Relaxed structures: amorphous Zr65Al30Cu5

A learned potential made each cell by melting and quenching, and DFT then relaxed it at 0 K.

A cell of the glass, with its volume free (Al29Cu5Zr63), relaxed in r2SCAN:
97
Lattice="12.5917 0 0 0 12.5917 0 0 0 12.5917" pbc="T T T"
Zr 4.883 7.565 0.026
Al 12.556 9.202 0.024
Zr 11.389 12.147 0.14
Al 10.659 7.413 0.257
Zr 7.927 8.301 0.318
Al 8.313 11.271 0.735
Zr 8.641 1.838 0.851
Zr 1.484 6.803 0.898
Al 11.612 5.108 1.084
Al 6.889 5.533 1.123
Al 5.767 10.138 1.32
Zr 3.959 4.704 1.371
Zr 11.607 2.281 1.731
Zr 5.867 2.745 1.653
Al 3.225 9.092 1.758
Zr 1.128 11.07 1.768
Zr 2.2 1.518 2.054
Al 1.258 4.269 2.19
Zr 10.635 9.776 2.201
Al 9.757 12.532 2.616
Zr 9.052 6.892 2.746
Al 3.704 11.617 2.739
Zr 6.682 12.566 2.705
Zr 5.572 7.619 2.823
Zr 9.193 4.177 2.915
Al 0.319 8.332 2.97
Zr 7.986 9.738 3.302
Cu 12.149 0.183 3.445
Zr 2.564 6.638 3.506
Al 7.244 2.378 4.046
Zr 11.86 5.764 3.999
Cu 2.502 9.582 4.083
Zr 6.28 5.052 4.159
Zr 4.692 1.16 4.342
Zr 0.36 2.81 4.431
Zr 3.353 3.925 4.35
Al 12.588 10.48 4.363
Zr 9.955 1.983 4.717
Zr 5.285 10.41 4.739
Zr 2.058 12.425 4.972
Zr 10.522 8.484 5.15
Zr 10.017 11.449 5.178
Al 7.103 7.709 5.263
Al 9.177 5.73 5.631
Al 0.971 8.005 5.565
Zr 4.029 7.398 5.928
Zr 7.285 0.173 5.964
Cu 5.465 3.067 6.006
Al 1.336 5.303 5.971
Cu 7.939 9.901 5.952
Al 7.984 3.389 6.342
Zr 12.119 0.732 6.428
Al 2.968 10.094 6.526
Zr 2.347 2.417 6.716
Zr 11.361 3.852 6.836
Al 3.875 4.758 7.122
Zr 12.376 10.252 7.149
Zr 4.567 12.561 7.119
Zr 6.437 5.74 7.342
Zr 11.68 6.718 7.668
Zr 5.982 9.431 7.698
Zr 8.73 7.776 7.757
Zr 9.247 10.907 7.992
Zr 9.391 1.52 8.059
Zr 1.814 12.385 8.154
Zr 1.637 8.31 8.449
Zr 6.171 2.624 8.522
Zr 8.763 4.613 8.849
Zr 1.537 5.164 8.86
Al 0.456 2.37 9.029
Al 6.845 12.382 8.981
Zr 4.276 7.03 9.093
Al 3.655 10.256 9.162
Zr 11.569 12.343 9.325
Zr 3.353 3.279 9.566
Al 11.44 4.502 9.693
Zr 11.307 9.26 9.774
Zr 4.113 0.415 9.997
Al 8.462 9.231 10.153
Al 9.838 6.867 10.301
Zr 6.997 6.768 10.362
Al 8.103 2.363 10.614
Zr 1.172 10.857 10.599
Zr 9.02 12.099 10.737
Zr 0.088 6.741 10.914
Zr 5.941 10.154 10.934
Zr 10.867 2.145 11.199
Zr 5.834 4.026 11.342
Al 3.106 5.644 11.328
Zr 2.626 8.607 11.308
Zr 1.261 0.941 11.605
Zr 0.989 3.807 11.892
Zr 6.277 0.569 12.01
Zr 9.24 4.783 12.12
Cu 10.052 9.854 12.057
Al 3.7 2.224 12.283
Zr 3.573 11.668 12.51

A cell of the glass, with its volume free (Al31Cu5Zr67), relaxed in r2SCAN:
103
Lattice="12.8438 0 0 0 12.8438 0 0 0 12.8438" pbc="T T T"
Al 10.105 3 0.153
Zr 5.324 3.755 0.192
Al 2.432 2.824 0.346
Zr 11.393 5.5 0.333
Zr 0.818 0.55 0.9
Zr 4.298 0.723 0.891
Zr 6.979 11.799 0.875
Zr 10.563 0.414 1.02
Al 3.81 7.155 1.397
Al 6.973 8.891 1.365
Zr 4.459 10.229 1.394
Zr 9.498 10.28 1.484
Zr 12.717 3.261 2.035
Zr 11.691 8.166 2.012
Zr 1.704 8.972 2.024
Zr 8.701 4.154 2.299
Al 12.298 11.011 2.254
Al 0.778 6.114 2.372
Zr 7.893 1.157 2.474
Zr 3.335 4.574 2.592
Al 6.191 5.607 2.554
Al 2.358 11.821 2.811
Zr 8.769 7.345 2.864
Al 2.321 1.834 3.261
Al 11.083 5.452 3.291
Zr 5.485 2.848 3.377
Cu 0.007 0.246 3.522
Zr 5.337 8.208 3.635
Al 10.573 2.256 3.725
Zr 7.435 10.47 3.736
Zr 5.141 12.594 3.687
Zr 10.086 12.297 3.821
Zr 2.532 7.527 4.298
Cu 3.589 10.244 4.398
Zr 10.285 9.417 4.654
Zr 0.96 4.58 4.757
Zr 0.742 10.368 4.899
Zr 7.949 2.573 5.033
Zr 8.133 5.498 5.018
Zr 12.397 7.329 5.113
Zr 4.792 5.59 5.166
Al 7.681 12.741 5.44
Zr 2.721 12.819 5.602
Al 7.341 8.328 5.694
Zr 0.165 1.642 5.802
Zr 3.36 2.982 5.838
Zr 11.063 4.145 5.916
Al 11.565 11.926 6.119
Al 5.452 1.08 6.197
Zr 5.771 10.888 6.372
Al 10.082 1.377 6.509
Al 2.056 6.337 6.709
Al 6.141 3.663 6.839
Zr 4.516 8 6.838
Al 2.972 10.368 7.016
Zr 8.867 10.637 6.96
Zr 9.543 7.241 7.113
Cu 1.299 8.599 7.089
Zr 11.628 9.401 7.439
Al 1.201 4.022 7.597
Al 6.809 6.23 7.563
Zr 8.831 4.034 7.749
Al 2.031 1.586 8.047
Zr 12.189 6.245 8.002
Zr 0.823 11.912 8.043
Zr 7.49 1.319 8.145
Zr 4.117 5.151 8.169
Cu 7.185 8.78 8.315
Cu 4.674 2.398 8.369
Zr 4.172 12.641 8.493
Zr 12.024 2.312 8.718
Zr 10.364 12.268 8.752
Al 5.079 9.917 9.055
Zr 2.019 7.201 9.489
Zr 7.215 11.857 9.566
Al 5.51 7.33 9.673
Al 2.686 10.602 9.836
Zr 9.661 9.441 9.854
Zr 8.365 6.688 10.03
Zr 6.58 3.981 10.05
Zr 0.08 9.797 10.05
Zr 2.802 3.356 10.213
Al 0.357 4.863 10.205
Zr 10.366 4.463 10.273
Zr 9.68 1.567 10.467
Al 5.124 1.489 10.74
Zr 11.613 7.206 10.719
Zr 2.171 0.558 10.905
Al 4.161 5.602 11.019
Zr 12.046 12.585 11.18
Zr 6.96 9.417 11.359
Zr 4.815 11.53 11.478
Zr 3.665 8.546 11.654
Al 9.2 11.774 11.678
Zr 12.682 2.683 11.864
Zr 7.516 1.698 12.274
Al 8.218 4.723 12.319
Al 0.915 8.095 12.276
Zr 11.609 9.919 12.503
Zr 1.87 5.497 12.617
Zr 9.195 7.704 12.636
Zr 6.169 6.68 12.66
Zr 1.864 10.923 12.662

A cell of the glass, with its volume free (Al29Cu5Zr63), relaxed in r2SCAN:
97
Lattice="12.6062 0 0 0 12.6062 0 0 0 12.6062" pbc="T T T"
Zr 9.397 6.904 0.1
Zr 4.681 9.542 0.135
Zr 9.165 0.554 0.187
Al 6.984 4.784 0.182
Al 5.091 12.595 0.327
Al 2.608 7.299 0.425
Zr 4.378 3.352 0.77
Zr 8.713 9.839 1.082
Cu 3.081 0.94 1.173
Zr 11.597 2.542 1.491
Zr 6.615 7.41 1.545
Zr 1.365 9.535 1.497
Zr 1.728 4.916 1.626
Al 11.483 5.48 1.611
Zr 0.587 12.492 1.602
Al 7.274 2.411 1.673
Zr 11.173 8.655 2.244
Zr 7.156 11.977 2.249
Cu 5.902 4.845 2.402
Zr 8.806 4.766 2.488
Zr 3.746 10.952 2.468
Zr 10.489 11.777 2.467
Al 1.893 2.387 2.789
Zr 4.064 7.014 2.904
Al 8.708 7.596 3.238
Zr 4.69 1.166 3.26
Zr 0.793 7.129 3.312
Zr 9.489 1.872 3.617
Al 3.929 4.098 3.744
Zr 6.206 9.346 3.904
Al 2.155 0.104 4.038
Cu 10.644 6.328 3.997
Al 12.364 1.117 4.129
Zr 12.292 4.05 4.053
Zr 0.164 10.694 4.291
Zr 6.834 3.168 4.445
Al 2.586 8.985 4.456
Zr 9.239 10.051 4.529
Zr 6.562 6.318 4.787
Zr 7.312 12.321 5.087
Al 11.505 8.416 5.192
Al 9.39 4.36 5.252
Zr 2.533 5.987 5.478
Zr 3.946 11.311 5.512
Al 10.491 12.439 5.639
Zr 2.287 2.486 5.752
Al 12.313 6.116 5.899
Al 5.17 1.348 6.047
Zr 9.188 7.162 6.398
Zr 4.525 8.245 6.385
Zr 11.613 2.52 6.482
Zr 4.971 4.37 6.569
Zr 8.517 1.825 6.728
Al 7.235 9.344 6.686
Zr 0.809 12.124 6.703
Zr 1.234 8.445 7.1
Cu 10.705 4.936 7.265
Zr 11.07 10.113 7.414
Al 6.508 6.743 7.767
Cu 11.452 7.393 7.803
Zr 5.766 11.602 7.822
Zr 0.868 4.559 7.889
Zr 8.565 11.6 7.892
Zr 3.215 0.527 8.046
Zr 8.179 4.387 7.977
Al 3.174 10.206 8.133
Al 11.095 0.428 8.355
Al 3.376 3.382 8.636
Zr 3.631 6.467 8.64
Zr 6.12 1.85 8.662
Al 10.951 3.252 9.214
Zr 0.936 1.97 9.322
Zr 8.934 8.761 9.432
Zr 5.657 8.994 9.38
Zr 0.693 11.43 9.51
Al 0.83 6.674 9.621
Zr 8.763 1.493 9.848
Zr 10.503 6.045 9.825
Al 12.005 8.797 9.805
Zr 5.645 4.252 10.119
Al 10.032 11.462 10.244
Zr 7.591 6.23 10.349
Al 4.2 11.275 10.325
Zr 2.317 8.883 10.692
Zr 3.84 1.575 10.829
Zr 7.108 11.582 10.919
Zr 2.555 4.822 11.084
Zr 11.722 1.018 11.408
Zr 12.399 4.335 11.491
Al 6.628 1.92 11.728
Al 7.16 8.679 11.673
Zr 9.451 3.78 11.947
Zr 4.917 6.561 11.857
Zr 2.05 11.791 12.053
Zr 12.506 7.36 12.315
Zr 11.616 10.411 12.284
Al 1.548 2.351 12.526

A cell of the glass, with its volume free (Al31Cu5Zr67), relaxed in r2SCAN:
103
Lattice="12.8372 0 0 0 12.8372 0 0 0 12.8372" pbc="T T T"
Cu 6.754 4.533 0.007
Zr 1.259 10.786 0.196
Al 4.192 4.494 0.395
Al 5.9 12.193 0.416
Zr 12.24 6.119 0.515
Al 2.156 7.97 0.467
Zr 7.74 1.843 0.723
Al 3.382 0.042 0.785
Zr 9.107 8.709 0.842
Zr 4.834 7.149 0.937
Al 6.428 9.492 1.456
Zr 9.863 4.136 1.641
Zr 1.911 5.329 1.72
Zr 10.63 1.2 1.827
Zr 0.801 0.491 1.999
Al 12.739 3.294 1.965
Zr 11.252 10.843 2.037
Zr 8.299 11.825 1.991
Al 6.056 3.615 2.208
Zr 7.557 6.226 2.201
Zr 3.536 10.13 2.247
Zr 3.213 2.617 2.46
Zr 0.19 8.312 2.557
Al 10.395 7.069 2.768
Zr 5.808 0.835 3.037
Cu 4.495 5.369 3.056
Al 2.886 7.421 3.457
Al 0.937 10.832 3.475
Zr 8.407 2.386 3.56
Zr 12.591 5.501 3.784
Zr 8.585 9.258 3.801
Al 5.911 10.888 3.787
Zr 5.758 7.975 3.885
Zr 3.087 12.711 4.127
Al 9.326 5.188 4.22
Al 11.157 2.968 4.303
Zr 11.485 12.669 4.339
Zr 1.166 2.328 4.512
Al 2.612 4.869 4.652
Zr 6.503 4.63 4.86
Zr 8.293 12.105 5.025
Zr 11.67 9.393 5.18
Zr 2.901 9.661 5.331
Zr 4.32 2.594 5.385
Cu 9.716 1.394 5.688
Al 10.924 6.603 5.815
Al 5.415 12.63 5.819
Zr 4.425 6.82 5.952
Zr 1.113 7.21 5.958
Al 0.958 12.091 5.952
Al 7.146 1.886 6.053
Zr 7.919 6.995 6.216
Zr 0.336 4.234 6.484
Zr 5.969 9.576 6.458
Zr 9.381 4.002 6.697
Al 8.948 9.754 6.676
Zr 11.977 1.662 7.045
Zr 11.027 11.642 7.183
Zr 2.405 1.673 7.544
Al 0.704 9.804 7.627
Zr 3.446 11.703 7.624
Zr 6.558 4.259 7.786
Zr 3.324 4.696 7.803
Cu 11.35 5.458 7.965
Zr 6.948 11.713 8.063
Zr 8.882 1.177 8.203
Zr 11.089 8.263 8.183
Zr 2.987 8.101 8.258
Al 5.779 6.964 8.539
Al 0.678 12.399 8.499
Zr 5.603 1.66 8.593
Al 0.872 6.143 8.652
Al 7.829 8.781 8.848
Al 10.702 3.374 9.239
Zr 8.745 5.961 9.161
Zr 0.718 3.272 9.435
Zr 5.11 9.753 9.45
Al 9.427 10.977 9.479
Zr 11.217 0.604 9.874
Al 2.28 10.616 10.026
Al 3.378 2.758 10.102
Zr 12.172 10.647 10.352
Zr 11.642 5.867 10.542
Zr 8.113 3.211 10.613
Zr 5.343 4.833 10.559
Zr 4.49 12.475 10.609
Zr 0.944 8.22 10.687
Zr 7.47 0.266 10.779
Zr 1.642 0.488 10.894
Al 3.969 7.396 10.92
Zr 9.858 8.308 10.925
Zr 1.988 5.412 11.331
Zr 6.871 7.435 11.417
Zr 7.28 10.283 11.496
Cu 9.851 1.475 12.008
Zr 11.881 3.143 12.064
Zr 5.161 2.074 12.263
Zr 9.137 5.696 12.293
Zr 4.116 9.942 12.257
Zr 9.796 11.507 12.292
Al 12.219 0.133 12.469
Zr 2.017 2.712 12.726
Al 11.913 8.985 12.77

A cell of the glass, with its volume free (Al29Cu5Zr63), relaxed in r2SCAN:
97
Lattice="12.6029 0 0 0 12.6029 0 0 0 12.6029" pbc="T T T"
Zr 7.928 11.431 0.103
Zr 4.715 0.109 0.163
Al 10.147 0.911 0.472
Cu 7.423 1.463 0.623
Al 10.125 3.567 0.827
Zr 7.42 4.583 0.755
Zr 4.358 5.292 0.9
Zr 2.607 10.447 0.866
Al 4.523 8.156 0.984
Zr 12.352 8.211 1.118
Zr 12.012 11.432 1.065
Zr 1.945 3.521 1.819
Al 12.167 5.173 1.817
Zr 9.28 8.469 1.876
Zr 4.9 2.43 1.969
Zr 6.493 9.954 2.02
Zr 2.027 6.997 2.218
Zr 1.954 0.501 2.342
Al 11.762 2.193 2.477
Al 6.774 0.12 2.651
Zr 6.475 7.069 2.789
Zr 8.626 2.229 2.919
Zr 9.378 11.659 2.862
Al 4.39 11.812 2.861
Zr 9.519 5.294 3.086
Al 1.101 9.993 3.229
Al 6.532 4.271 3.446
Cu 11.255 9.912 3.466
Zr 3.893 8.995 3.717
Zr 3.542 4.97 3.83
Zr 11.727 7.309 4.012
Zr 8.287 9.029 4.424
Zr 12.236 12.575 4.367
Al 2.596 2.308 4.46
Zr 0.437 4.309 4.557
Zr 5.319 1.427 4.756
Zr 6.004 10.808 5.092
Zr 2.71 11.949 5.139
Cu 7.738 3.202 5.413
Zr 8.334 0.464 5.537
Zr 10.501 2.527 5.523
Zr 1.984 7.038 5.464
Zr 7.925 5.96 5.595
Al 10.27 10.755 5.618
Zr 5.056 6.968 5.678
Al 5.418 4.081 5.831
Al 10.676 5.414 5.922
Zr 0.342 9.699 6.009
Al 0.814 1.853 6.378
Al 10.141 8.14 6.421
Zr 3.483 9.518 6.66
Zr 2.72 4.29 6.755
Al 3.472 1.536 7.042
Zr 7.195 8.488 7.146
Zr 11.358 0.071 7.405
Zr 12.576 6.963 7.516
Zr 6.286 2.032 7.588
Zr 8.255 11.092 7.666
Zr 12.277 4.091 7.815
Zr 5.016 11.836 7.761
Zr 1.661 11.836 7.884
Zr 9.023 4.036 8.023
Zr 6.195 5.564 8.115
Al 3.5 6.825 8.179
Al 8.847 1.17 8.364
Zr 11.187 9.749 8.701
Zr 1.591 8.956 8.885
Zr 9.674 7.029 9.039
Al 4.172 3.515 9.055
Zr 5.113 8.995 9.207
Zr 1.529 1.879 9.299
Al 11.093 2.051 9.458
Cu 7.162 7.423 9.732
Cu 6.652 3.402 9.759
Zr 1.824 5.045 9.768
Al 4.263 1.09 9.869
Al 7.98 9.7 10.133
Zr 6.731 12.482 10.225
Al 10.763 4.598 10.27
Zr 3.113 11.171 10.435
Zr 9.738 12.036 10.392
Zr 12.439 12.195 10.42
Al 8.035 5.274 10.601
Zr 12.31 7.014 10.586
Zr 5.078 5.656 10.754
Zr 8.767 2.49 11.113
Zr 2.883 7.823 11.348
Al 0.618 9.673 11.446
Al 5.826 2.623 11.814
Zr 3.042 3.037 11.775
Zr 10.375 9.264 11.757
Zr 12.484 2.857 11.926
Al 5.362 10.071 11.859
Al 1.77 0.511 12.178
Zr 7.142 7.705 12.299
Al 1.378 5.523 12.484
Zr 10.035 6.235 12.552

A cell of the glass, with its volume free (Al31Cu5Zr67), relaxed in r2SCAN:
103
Lattice="12.8544 0 0 0 12.8544 0 0 0 12.8544" pbc="T T T"
Zr 11.17 1.431 0.003
Zr 8.615 4.398 0.049
Al 10.68 11.347 0.053
Cu 3.108 0.662 0.17
Al 1.221 2.437 0.364
Al 5.955 11.246 0.62
Zr 11.68 4.288 0.76
Zr 1.799 5.411 0.845
Zr 8.56 9.576 0.837
Zr 4.131 3.578 0.868
Al 7.234 6.986 0.972
Zr 0.479 12.405 0.955
Zr 5.725 1.172 1.335
Al 1.634 8.289 1.5
Zr 3.05 10.974 1.508
Al 9.872 6.929 1.558
Zr 4.386 6.739 1.664
Zr 11.562 9.358 1.878
Zr 8.878 2.095 2.199
Zr 6.588 4.423 2.372
Al 12.515 6.553 2.52
Zr 5.942 9.207 2.535
Zr 12.385 1.692 2.703
Zr 10.5 12.207 2.765
Zr 2.707 1.189 2.9
Al 9.765 4.757 2.899
Zr 7.511 12.068 2.992
Zr 0.911 4.012 3.279
Al 2.242 6.62 3.661
Al 9.017 9.637 3.669
Zr 3.89 4.265 3.758
Al 3.177 9.266 3.831
Zr 7.847 6.832 3.926
Zr 4.745 11.781 3.859
Zr 0.91 11.856 4
Zr 6.032 1.858 4.14
Zr 0.383 8.778 4.268
Zr 10.596 7.341 4.444
Al 8.32 3.638 4.632
Zr 4.999 7.2 4.598
Al 8.844 1.094 5.028
Zr 11.061 3.496 5.232
Al 11.494 0.575 5.331
Al 0.039 6.084 5.294
Zr 1.134 2.074 5.444
Cu 8.678 11.557 5.443
Al 6.228 4.628 5.475
Zr 11.153 10.605 5.498
Zr 6.725 9.554 5.603
Al 2.949 12.833 5.888
Al 2.082 4.613 6.199
Zr 4.286 2.584 6.36
Zr 2.325 7.599 6.389
Cu 4.247 5.578 6.519
Al 4.092 10.315 6.533
Al 9.329 8.584 6.618
Al 1.368 10.323 6.563
Zr 6.047 12.621 6.644
Zr 9.251 5.644 6.653
Al 6.752 6.811 6.915
Cu 12.083 2.225 7.312
Zr 12.179 8.264 7.252
Zr 7.515 2.651 7.37
Cu 4.835 8.079 7.353
Al 8.096 10.873 7.737
Zr 0.187 12.657 7.683
Zr 9.8 0.461 7.752
Zr 12.572 4.937 7.973
Al 10.114 3.436 8.197
Zr 2.068 2.437 8.411
Al 10.601 10.505 8.355
Zr 5.472 4.622 8.654
Zr 3.282 12.252 8.691
Al 5.125 1.735 8.876
Zr 2.713 5.662 8.907
Zr 2.708 9.171 8.915
Al 10.466 6.881 9.089
Zr 7.884 8.275 9.087
Zr 5.602 10.429 9.129
Al 7.34 0.306 9.292
Al 0.254 10.428 9.368
Al 5.106 7.449 9.623
Zr 8.135 5.11 9.735
Zr 12.194 2.245 9.965
Zr 0.444 7.46 9.969
Zr 11.171 12.445 10.375
Zr 9.211 2.112 10.571
Zr 8.489 10.871 10.627
Zr 1.409 0.126 10.848
Al 10.86 4.755 10.779
Zr 10.897 9.248 10.95
Zr 3.463 2.85 10.987
Zr 0.888 4.48 11.002
Zr 5.168 -0.001 11.225
Zr 6.452 2.776 11.379
Zr 3.383 10.568 11.451
Zr 9.148 7.12 11.638
Zr 3.008 7.394 11.721
Zr 5.618 5.605 11.768
Zr 6.096 8.867 11.901
Zr 0.641 9.879 12.119
Zr 12.216 7.042 12.618
Zr 8.131 0.098 12.753
